Relaxed point defects in FeSi (Pm-3m)

Each is one defect in a periodic cell, named by the atoms that it adds and removes. Nearby atoms may have rearranged, and its site needn't be the most stable one. Unless it was free, the lattice is the bulk crystal's, which may come from another functional.

Sb in place of one Fe atom (Fe31SbSi32), relaxed in PBEsol:
64
Lattice="5.4626 -5.4626 -5.4626 5.4626 5.4626 -5.4626 5.4626 5.4626 5.4626" pbc="T T T"
Fe 8.182 0 -8.182
Si 6.82 -1.356 -6.82
Si 6.82 1.356 -6.82
Si 9.568 1.357 -6.818
Fe 5.463 -2.734 -5.463
Fe 5.463 0 -5.463
Fe 8.194 0 -5.463
Fe 5.463 2.734 -5.463
Fe 8.206 2.719 -5.463
Fe 10.925 2.731 -5.463
Si 4.105 -1.356 -4.105
Si 6.82 -1.356 -4.105
Si 4.105 1.356 -4.105
Si 6.82 1.356 -4.105
Si 9.568 1.357 -4.107
Si 9.57 4.105 -4.105
Si 12.281 4.105 -4.105
Si 3.993 -3.993 -3.993
Si 3.993 3.993 -3.993
Si 6.932 3.993 -3.993
Fe 2.731 -2.731 -2.731
Fe 5.463 -2.719 -2.719
Fe 2.744 0 -2.744
Fe 5.463 0 -2.731
Fe 8.182 0 -2.744
Fe 2.731 2.731 -2.731
Fe 5.463 2.719 -2.719
Fe 8.194 2.731 -2.731
Fe 10.925 2.744 -2.744
Fe 5.463 5.463 -2.734
Fe 8.206 5.463 -2.719
Fe 10.925 5.463 -2.731
Si 1.469 -1.469 -1.469
Si 1.469 1.469 -1.469
Si 9.456 1.469 -1.469
Si 4.107 -1.357 -1.357
Si 6.818 -1.357 -1.357
Si 4.107 1.357 -1.357
Si 6.818 1.357 -1.357
Si 4.105 4.105 -1.356
Si 6.82 4.105 -1.356
Si 9.568 4.107 -1.357
Si 6.82 6.82 -1.356
Si 9.568 6.818 -1.357
Sb 0 0 0
Fe 2.729 0 0
Fe 5.463 0 0
Fe 8.196 0 0
Fe 2.744 2.744 0
Fe 5.463 2.731 0
Fe 8.182 2.744 0
Fe 5.463 5.463 0
Fe 8.194 5.463 0
Fe 8.182 8.182 0
Si 4.107 1.357 1.357
Si 6.818 1.357 1.357
Si 4.105 4.105 1.356
Si 6.82 4.105 1.356
Si 6.82 6.82 1.356
Si 1.469 1.469 1.469
Fe 2.731 2.731 2.731
Fe 5.463 2.719 2.719
Fe 5.463 5.463 2.734
Si 3.993 3.993 3.993

Sb in place of one Si atom (Fe32SbSi31), relaxed in PBEsol:
64
Lattice="5.4626 -5.4626 -5.4626 5.4626 5.4626 -5.4626 5.4626 5.4626 5.4626" pbc="T T T"
Si 6.832 1.368 -6.827
Si 9.556 1.368 -6.818
Fe 5.465 0.011 -5.462
Fe 8.199 0.011 -5.462
Fe 5.465 2.724 -5.462
Fe 8.199 2.724 -5.462
Fe 10.928 2.735 -5.452
Si 6.832 -1.295 -4.096
Si 4.101 1.368 -4.095
Si 6.832 1.368 -4.095
Si 9.563 1.368 -4.095
Si 6.832 4.03 -4.096
Si 9.572 4.091 -4.096
Si 12.295 4.099 -4.095
Fe 5.427 -2.69 -2.691
Fe 5.465 0.011 -2.729
Fe 8.199 0.011 -2.729
Fe 5.465 2.724 -2.729
Fe 8.199 2.724 -2.729
Fe 10.928 2.735 -2.739
Fe 5.427 5.426 -2.691
Fe 8.236 5.426 -2.691
Fe 10.938 5.463 -2.729
Fe 13.651 5.463 -2.729
Si 4.101 -1.363 -1.364
Si 6.832 -1.355 -1.356
Si 4.109 1.368 -1.372
Si 6.833 1.368 -1.364
Si 9.555 1.368 -1.373
Si 4.101 4.099 -1.364
Si 6.832 4.091 -1.356
Si 9.563 4.099 -1.364
Si 12.294 4.107 -1.372
Si 9.572 6.83 -1.356
Si 6.832 6.83 -1.296
Fe 2.774 -0.037 -0.038
Fe 5.476 0.001 0
Fe 8.188 0.001 0
Fe 5.475 2.735 0
Fe 8.188 2.735 0
Fe 2.774 2.772 -0.038
Fe 10.89 2.772 -0.037
Fe 5.465 5.463 0.011
Fe 8.199 5.464 0.011
Fe 8.199 8.197 0.01
Sb 1.369 1.368 1.367
Si 4.169 1.368 1.367
Si 6.832 1.368 1.367
Si 9.494 1.368 1.367
Si 4.109 4.107 1.367
Si 6.832 4.099 1.367
Si 9.556 4.108 1.367
Si 6.832 6.831 1.367
Si 9.555 9.553 1.367
Fe 5.475 2.735 2.734
Fe 8.188 2.735 2.734
Fe 5.465 5.463 2.723
Fe 8.199 5.464 2.723
Fe 8.199 8.197 2.723
Fe 2.774 2.772 2.771
Si 6.832 6.83 4.029
Si 4.101 4.099 4.098
Si 6.832 4.091 4.09
Fe 5.428 5.426 5.425
